Relaxed surfaces of ZnAgGaTe3 (P-4)

Miller indices refer to the conventional cell with roughly a = 6.2 Å, c = 18.1 Å. A slab's termination, or an adsorbate's site, needn't be the most stable one. Unless it was free, the lattice is the bulk crystal's, which may come from another functional.

A (001) slab (4 Ag, 4 Ga, 12 Te and 4 Zn atoms), relaxed in r2SCAN+rVV10:
24
Lattice="6.2307 0 0 0 6.2307 0 0 0 32.4686" pbc="T T F"
Te 4.351 1.518 8.511
Te 1.88 4.712 8.511
Zn 0 3.115 8.709
Ag 0 0 9.916
Ga 3.115 3.115 10.222
Te 1.508 1.603 11.673
Te 4.723 4.627 11.673
Ag 3.115 0 13.242
Ga 0 3.115 13.206
Te 4.741 1.611 14.767
Te 1.489 4.619 14.767
Zn 0 0 16.234
Zn 3.115 3.115 16.234
Te 1.611 1.489 17.702
Te 4.619 4.741 17.702
Ag 0 3.115 19.227
Ga 3.115 0 19.262
Te 4.627 1.508 20.796
Te 1.603 4.723 20.796
Ga 3.115 3.115 22.247
Ag 0 0 22.552
Zn 3.115 0 23.759
Te 1.518 1.88 23.957
Te 4.712 4.351 23.957

A (001) slab (4 Ag, 4 Ga, 12 Te and 4 Zn atoms), relaxed in r2SCAN+rVV10:
24
Lattice="6.2307 0 0 0 6.2307 0 0 0 32.7309" pbc="T T F"
Zn 3.115 0 8.627
Te 4.7 1.857 8.642
Te 1.531 4.374 8.642
Ag 0 0 10.075
Ga 3.115 3.115 10.363
Te 1.544 1.57 11.816
Te 4.687 4.66 11.816
Ga 0 3.115 13.297
Ag 3.115 0 13.442
Te 4.762 1.631 14.902
Te 1.469 4.6 14.902
Zn 0 0 16.365
Zn 3.115 3.115 16.365
Te 1.631 1.469 17.829
Te 4.6 4.762 17.829
Ag 0 3.115 19.289
Ga 3.115 0 19.434
Te 4.66 1.544 20.915
Te 1.57 4.687 20.915
Ga 3.115 3.115 22.368
Ag 0 0 22.656
Te 1.857 1.531 24.089
Zn 0 3.115 24.104
Te 4.374 4.7 24.089

A (110) slab (12 Ag, 12 Ga, 36 Te and 12 Zn atoms), relaxed in r2SCAN+rVV10 with the first 24 atoms held:
72
Lattice="8.8115 0 0 0 18.1997 0 0 0 25.5951" pbc="T T F"
Te 6.629 16.735 11.606
Zn 0 0 11.708
Zn 4.406 0 11.708
Te 2.281 4.545 11.669
Te 6.53 4.545 11.748
Ag 0 6.04 11.708
Ga 4.406 6.114 11.708
Te 2.231 10.577 11.664
Ga 4.406 12.086 11.708
Ag 0 12.159 11.708
Te 6.58 10.577 11.753
Te 2.182 16.735 11.811
Te 4.366 13.655 13.833
Te 4.508 1.464 13.932
Te 8.709 1.464 13.89
Ag 2.203 2.947 13.911
Ga 6.609 3.051 13.911
Te 0.045 7.623 13.939
Te 4.361 7.623 13.883
Zn 6.609 9.034 13.911
Zn 2.203 9.165 13.911
Ga 2.203 15.148 13.911
Ag 6.609 15.253 13.911
Te 0.04 13.655 13.989
Te 6.856 4.536 6.711
Te 2.163 16.793 6.772
Te 6.683 10.42 7.166
Te 2.083 10.496 7.237
Te 2.156 4.33 7.291
Te 6.586 16.629 7.326
Ag 4.609 5.43 7.873
Ga 8.782 5.619 7.906
Ag 4.426 11.684 7.907
Zn 4.24 17.747 7.887
Zn 0.117 17.803 7.925
Ga 8.743 11.67 7.99
Ag 6.619 3.368 9.195
Ag 2.253 15.617 9.247
Te 4.446 1.525 9.543
Ga 2.264 2.984 9.529
Te 4.446 7.584 9.526
Te 8.797 7.653 9.505
Zn 2.263 9.093 9.452
Zn 6.56 9.166 9.479
Te 0.043 13.787 9.462
Ga 6.588 15.149 9.491
Te 0.024 1.58 9.62
Te 4.373 13.746 9.633
Te 6.591 4.657 16.012
Te 6.589 10.687 15.971
Te 2.225 16.711 16.006
Te 2.234 4.674 16.112
Ga 8.798 6.073 16.096
Te 2.313 10.663 16.087
Ga 0.063 12.032 16.085
Zn 8.809 18.189 16.128
Zn 4.394 0.036 16.171
Te 6.579 16.709 16.249
Ag 4.438 6.455 16.425
Ag 4.447 12.566 16.421
Ga 2.122 2.596 17.629
Ag 6.647 2.534 17.682
Zn 2.257 8.66 17.743
Zn 6.558 8.756 17.707
Ag 2.368 14.599 17.723
Ga 6.547 14.617 17.777
Te 8.782 7.466 18.327
Te 8.769 13.37 18.331
Te 0.104 1.271 18.421
Te 4.263 1.428 18.384
Te 4.438 7.807 18.794
Te 4.567 13.629 18.953

A (103) slab (12 Ag, 12 Ga, 36 Te and 12 Zn atoms), relaxed in r2SCAN+rVV10 with the first 24 atoms held:
72
Lattice="6.2307 0 0 0 26.0887 0 0 0 25.4425" pbc="T T F"
Te 4.76 19.339 11.547
Zn 0 4.07 11.577
Te 4.685 6.225 11.632
Ag 0 8.482 11.643
Te 4.59 10.661 11.609
Te 4.615 15.085 11.601
Zn 0 17.16 11.624
Ga 0 21.521 11.637
Ag 0 25.838 11.606
Te 4.621 1.961 11.661
Ag 0 12.873 11.686
Te 4.646 23.619 11.679
Te 1.546 4.067 13.733
Ag 3.115 19.216 13.736
Te 1.585 21.507 13.736
Zn 3.115 1.93 13.845
Ga 3.115 6.199 13.764
Te 1.641 8.39 13.82
Ga 3.115 10.568 13.785
Zn 3.115 14.928 13.798
Te 1.471 17.024 13.801
Ga 3.115 23.658 13.832
Te 1.609 25.835 13.818
Te 1.616 12.728 13.896
Te 4.919 23.761 6.9
Te 4.517 6.391 7.118
Te 4.359 15.159 7.078
Te 4.305 19.63 7.064
Te 4.535 10.619 7.221
Te 4.45 1.838 7.278
Ag 5.756 4.138 7.833
Ag 5.746 12.982 7.827
Zn 5.767 8.477 7.897
Ag 5.676 17.406 7.867
Zn 5.752 21.508 7.907
Ga 5.836 25.863 7.957
Ag 3.341 23.605 9.152
Zn 3.239 6.402 9.342
Ga 3.192 15.034 9.32
Zn 3.173 19.269 9.344
Te 1.621 8.507 9.44
Ga 3.122 10.718 9.365
Ga 3.062 2.072 9.496
Te 1.619 4.232 9.511
Te 1.646 12.88 9.478
Te 1.591 17.171 9.547
Te 1.543 21.496 9.523
Te 1.695 25.878 9.463
Te 4.757 1.874 15.934
Te 4.671 6.212 15.932
Te 4.673 10.593 15.936
Zn 6.211 25.712 15.909
Te 4.712 14.835 15.952
Ga 6.195 16.971 15.952
Te 4.784 19.261 15.957
Te 4.709 23.549 15.961
Zn 0.134 12.722 16.098
Ag 0.261 4.094 16.174
Ag 0.235 8.464 16.199
Ag 0.35 21.404 16.206
Ga 2.708 1.821 17.477
Ga 2.734 19.271 17.488
Ga 2.723 6.21 17.585
Zn 2.64 10.51 17.555
Ag 2.566 14.731 17.639
Zn 2.719 23.59 17.575
Te 1.378 17.19 18.187
Te 1.404 25.787 18.213
Te 1.266 12.478 18.423
Te 1.718 3.962 18.543
Te 1.636 8.252 18.592
Te 1.765 21.423 18.576

A (103) slab (12 Ag, 12 Ga, 36 Te and 12 Zn atoms), relaxed in r2SCAN+rVV10 with the first 24 atoms held:
72
Lattice="6.2307 0 0 0 26.0887 0 0 0 25.4425" pbc="T T F"
Te 4.76 19.339 11.547
Zn 0 4.07 11.577
Te 4.685 6.225 11.632
Ag 0 8.482 11.643
Te 4.59 10.661 11.609
Te 4.615 15.085 11.601
Zn 0 17.16 11.624
Ga 0 21.521 11.637
Ag 0 25.838 11.606
Te 4.621 1.961 11.661
Ag 0 12.873 11.686
Te 4.646 23.619 11.679
Te 1.546 4.067 13.733
Ag 3.115 19.216 13.736
Te 1.585 21.507 13.736
Zn 3.115 1.93 13.845
Ga 3.115 6.199 13.764
Te 1.641 8.39 13.82
Ga 3.115 10.568 13.785
Zn 3.115 14.928 13.798
Te 1.471 17.024 13.801
Ga 3.115 23.658 13.832
Te 1.609 25.835 13.818
Te 1.616 12.728 13.896
Te 4.904 23.75 6.909
Te 4.517 6.404 7.118
Te 4.344 15.158 7.074
Te 4.31 19.603 7.059
Te 4.542 10.633 7.224
Te 4.456 1.841 7.273
Ag 5.756 4.147 7.828
Ag 5.754 13.002 7.826
Zn 5.775 8.486 7.897
Ag 5.694 17.39 7.866
Zn 5.75 21.494 7.896
Ga 5.832 25.858 7.957
Ag 3.332 23.607 9.166
Zn 3.245 6.396 9.347
Ga 3.19 15.036 9.33
Zn 3.174 19.282 9.347
Te 1.626 8.507 9.439
Ga 3.125 10.714 9.371
Ga 3.07 2.073 9.494
Te 1.62 4.233 9.508
Te 1.647 12.879 9.479
Te 1.539 21.492 9.516
Te 1.693 25.881 9.459
Te 1.596 17.172 9.55
Te 4.742 1.875 15.938
Te 4.669 6.17 15.931
Te 4.676 10.587 15.929
Te 4.715 14.832 15.946
Zn 6.197 25.717 15.912
Ga 6.192 16.972 15.954
Te 4.782 19.26 15.956
Te 4.698 23.548 15.96
Zn 0.13 12.714 16.098
Ag 0.304 4.041 16.193
Ag 0.201 8.427 16.188
Ag 0.336 21.41 16.201
Ga 2.607 1.856 17.396
Zn 2.641 10.51 17.549
Ga 2.727 19.279 17.485
Ga 2.707 6.208 17.575
Ag 2.568 14.735 17.632
Zn 2.702 23.612 17.57
Te 1.379 17.189 18.185
Te 1.378 25.787 18.214
Te 1.272 12.484 18.417
Te 1.717 3.991 18.584
Te 1.633 8.265 18.572
Te 1.757 21.431 18.564

A (102) slab (8 Ag, 8 Ga, 24 Te and 8 Zn atoms), relaxed in r2SCAN+rVV10 with the first 18 atoms held:
48
Lattice="6.2307 0 0 0 22.0571 0 0 0 24.7459" pbc="T T F"
Zn 3.115 7.563 10.713
Zn 0 18.537 10.676
Te 1.609 5.416 11.117
Te 4.615 16.498 11.062
Ga 3.115 3.285 11.56
Ag 0 14.346 11.582
Te 1.585 1.157 11.89
Te 4.59 12.162 11.942
Ag 3.115 20.968 12.341
Ag 0 10.033 12.405
Te 4.685 7.818 12.839
Te 1.471 18.833 12.837
Zn 0 5.694 13.21
Zn 3.115 16.777 13.247
Te 4.621 3.643 13.707
Te 1.616 14.639 13.777
Ag 0 1.464 14.089
Ga 3.115 12.499 14.093
Te 1.122 0.002 7.531
Te 4.768 11.724 7.843
Ag 2.984 1.714 8.099
Te 4.302 7.362 8.377
Te 1.421 18.01 8.49
Zn 5.644 9.51 8.734
Zn 2.602 20.302 8.778
Te 1.338 13.792 9.153
Ag 5.93 5.526 9.271
Te 4.788 2.978 9.474
Ga 2.599 15.949 9.565
Ga 6.228 0.778 9.789
Ga 3.093 11.831 9.765
Te 1.577 9.665 10.196
Te 4.741 20.657 10.191
Te 4.712 21.304 14.548
Te 1.606 10.366 14.576
Ga 3.216 8.29 14.989
Ga 6.161 19.075 14.991
Zn 5.737 14.869 15.212
Te 1.577 6.102 15.284
Zn 2.653 3.747 15.353
Te 4.512 17.134 15.469
Ga 2.599 21.586 15.979
Ag 5.683 10.432 16.232
Te 4.482 12.938 16.269
Te 1.521 1.801 16.5
Ag 6.087 7.4 16.758
Te 1.432 19.605 17.038
Te 3.948 8.68 17.442

A (110) slab (24 Ag, 24 Ga, 72 Te and 24 Zn atoms), relaxed in r2SCAN+rVV10 with the first 72 atoms held:
144
Lattice="8.8115 0 0 0 36.3994 0 0 0 27.7737" pbc="T T F"
Te 4.366 13.655 11.606
Te 4.366 31.854 11.606
Te 4.508 1.464 11.705
Te 8.709 1.464 11.663
Ag 2.203 2.947 11.684
Ga 6.609 3.051 11.684
Te 0.045 7.623 11.712
Te 4.361 7.623 11.656
Zn 6.609 9.034 11.684
Zn 2.203 9.165 11.684
Ga 2.203 15.148 11.684
Ag 6.609 15.253 11.684
Te 4.508 19.664 11.705
Te 8.709 19.664 11.663
Ag 2.203 21.146 11.684
Ga 6.609 21.251 11.684
Te 0.045 25.823 11.712
Te 4.361 25.823 11.656
Zn 6.609 27.234 11.684
Zn 2.203 27.365 11.684
Ga 2.203 33.348 11.684
Ag 6.609 33.453 11.684
Te 0.04 13.655 11.762
Te 0.04 31.854 11.762
Te 6.687 4.545 13.847
Te 6.637 10.577 13.842
Te 2.224 16.735 13.784
Te 6.687 22.745 13.847
Te 6.637 28.777 13.842
Te 2.224 34.935 13.784
Zn 0 0 13.887
Zn 4.406 0 13.887
Te 2.125 4.545 13.927
Ag 4.406 6.04 13.887
Ga 0 6.114 13.887
Te 2.175 10.577 13.932
Ga 0 12.086 13.887
Ag 4.406 12.159 13.887
Zn 0 18.2 13.887
Zn 4.406 18.2 13.887
Te 2.125 22.745 13.927
Ag 4.406 24.24 13.887
Ga 0 24.314 13.887
Te 2.175 28.777 13.932
Ga 0 30.285 13.887
Ag 4.406 30.359 13.887
Te 6.588 16.735 13.989
Te 6.588 34.935 13.989
Te 8.772 13.655 16.012
Te 8.772 31.854 16.012
Te 0.103 1.464 16.11
Te 4.303 1.464 16.069
Ag 6.609 2.947 16.09
Ga 2.203 3.051 16.09
Te 4.451 7.623 16.118
Te 8.767 7.623 16.061
Zn 2.203 9.034 16.09
Zn 6.609 9.165 16.09
Ga 6.609 15.148 16.09
Ag 2.203 15.253 16.09
Te 0.103 19.664 16.11
Te 4.303 19.664 16.069
Ag 6.609 21.146 16.09
Ga 2.203 21.251 16.09
Te 4.451 25.823 16.118
Te 8.767 25.823 16.061
Zn 2.203 27.234 16.09
Zn 6.609 27.365 16.09
Ga 6.609 33.348 16.09
Ag 2.203 33.453 16.09
Te 4.446 13.655 16.168
Te 4.446 31.854 16.168
Te 8.765 13.464 6.573
Te 8.759 7.797 6.793
Te 4.51 13.216 7.25
Te 4.303 1.192 7.271
Te 0.114 1.338 7.34
Te 4.406 7.442 7.284
Zn 2.127 8.616 7.854
Zn 6.629 8.704 7.875
Ga 6.786 14.259 7.874
Ag 2.112 14.42 7.857
Ga 2.269 2.469 8.024
Ag 6.554 2.466 7.986
Te 6.664 16.642 9.024
Ag 8.792 6.428 9.166
Ag 8.715 12.54 9.188
Te 2.372 22.508 9.155
Te 6.621 34.673 9.242
Te 2.257 28.498 9.297
Te 6.528 22.562 9.434
Te 6.475 28.61 9.429
Te 2.159 4.641 9.477
Ga 4.397 6.015 9.517
Te 2.053 10.647 9.505
Te 2.229 16.63 9.456
Zn 4.522 36.148 9.524
Zn 8.69 36.191 9.51
Te 6.625 4.651 9.576
Te 6.608 10.65 9.618
Ga 4.316 11.962 9.554
Te 2.18 34.791 9.553
Ag 0.02 29.791 10.039
Zn 8.752 17.68 10.101
Ag 0.148 23.675 10.072
Ga 4.309 23.769 10.099
Ga 4.299 29.775 10.102
Zn 4.562 17.603 10.201
Zn 4.25 35.803 17.573
Ag 8.663 5.476 17.701
Ga 4.503 5.569 17.675
Ga 4.512 11.576 17.672
Ag 8.792 11.592 17.735
Zn 0.059 35.88 17.673
Te 6.631 16.592 18.221
Zn 4.29 17.948 18.249
Te 2.186 22.851 18.198
Te 2.204 28.849 18.156
Ga 4.495 30.162 18.22
Te 2.284 4.363 18.339
Te 2.336 10.411 18.344
Zn 0.122 17.991 18.263
Te 6.652 22.841 18.297
Ga 4.415 24.215 18.257
Te 6.759 28.847 18.269
Te 6.583 34.83 18.317
Te 6.554 10.298 18.477
Te 2.191 16.473 18.532
Te 6.44 4.308 18.618
Ag 0.02 24.628 18.608
Ag 0.096 30.74 18.586
Te 2.147 34.841 18.75
Ga 6.542 20.669 19.75
Ag 2.257 20.665 19.788
Zn 6.684 26.816 19.919
Zn 2.182 26.903 19.898
Ga 2.025 32.459 19.9
Ag 6.7 32.62 19.917
Te 8.698 19.538 20.434
Te 4.508 19.392 20.503
Te 4.405 25.642 20.49
Te 4.301 31.415 20.524
Te 0.052 25.997 20.98
Te 0.046 31.664 21.2
